Relaxed structures: TeO2 on TiNBr

In the stack, the two sheets are strained by up to about 3% to share a cell.

The stack (Br18N18O32Te16Ti18), relaxed in r2SCAN+rVV10:
102
Lattice="10.2263 0 0 0 11.4564 0 0 0 26.545" pbc="T T F"
Br 0.001 1.909 6.985
Br 3.408 1.909 6.986
Br 6.817 1.909 6.983
Br 0 5.728 6.986
Br 3.407 5.728 6.985
Br 6.817 5.728 6.983
Br 0.001 9.547 6.985
Br 3.408 9.547 6.986
Br 6.817 9.547 6.983
Ti 1.704 1.909 8.961
Ti 5.112 1.908 8.957
Ti 8.522 1.91 8.955
Ti 1.704 5.728 8.961
Ti 5.112 5.728 8.955
Ti 8.522 5.729 8.956
Ti 1.705 9.547 8.961
Ti 5.112 9.548 8.957
Ti 8.522 9.545 8.954
N 1.705 0 9.442
N 5.109 0 9.435
N 8.524 0 9.431
N 1.703 3.819 9.443
N 5.11 3.819 9.432
N 8.525 3.819 9.435
N 1.705 7.638 9.442
N 5.11 7.638 9.437
N 8.523 7.637 9.435
N 3.409 1.91 10.046
N 6.818 1.91 10.039
N 10.225 1.91 10.046
N 0 5.728 10.047
N 3.409 5.729 10.045
N 6.817 5.729 10.038
N -0.001 9.548 10.043
N 3.408 9.547 10.048
N 6.817 9.547 10.038
Ti 3.408 0.001 10.524
Ti 6.822 0 10.518
Ti 10.221 0 10.525
Ti 3.412 3.82 10.525
Ti 6.817 3.82 10.518
Ti 10.223 3.819 10.526
Ti 3.413 7.637 10.528
Ti 6.814 7.638 10.522
Ti 10.224 7.639 10.523
Br 1.705 0.003 12.51
Br 5.119 0.005 12.488
Br 1.706 3.82 12.512
Br 5.122 3.817 12.485
Br 8.51 3.828 12.492
Br 1.698 7.635 12.508
Br 5.121 7.638 12.5
Br 8.518 7.638 12.484
Br 8.513 11.449 12.486
O 3.851 0.583 15.595
O 8.97 0.588 15.61
O 4.435 3.447 15.607
O 9.565 3.443 15.605
O 3.85 6.311 15.586
O 8.966 6.31 15.594
O 4.435 9.18 15.587
O 9.551 9.177 15.585
Te 2.977 2.317 16.127
Te 8.097 2.323 16.127
Te 0.201 5.187 16.126
Te 5.308 5.187 16.123
Te 8.094 8.049 16.126
Te 2.98 8.05 16.127
Te 0.201 10.91 16.131
Te 5.311 10.912 16.128
O 1.045 1.118 17.207
O 6.157 1.121 17.205
O 2.131 3.983 17.204
O 7.248 3.983 17.203
O 1.044 6.849 17.206
O 6.155 6.848 17.203
O 2.134 9.714 17.207
O 7.249 9.712 17.205
O 3.595 2.084 17.909
O 8.709 2.086 17.91
O 4.692 4.952 17.905
O 9.806 4.952 17.907
O 3.601 7.814 17.907
O 8.713 7.814 17.906
O 4.691 10.678 17.908
O 9.806 10.675 17.911
Te 0.425 0.884 18.988
Te 5.539 0.884 18.986
Te 2.751 3.747 18.984
Te 7.865 3.748 18.985
Te 0.424 6.61 18.986
Te 5.537 6.611 18.985
Te 2.751 9.476 18.988
Te 7.865 9.476 18.987
O 1.297 2.618 19.522
O 6.41 2.619 19.522
O 1.879 5.481 19.522
O 6.992 5.481 19.521
O 1.297 8.346 19.522
O 6.41 8.345 19.521
O 1.879 11.209 19.524
O 6.992 11.209 19.522
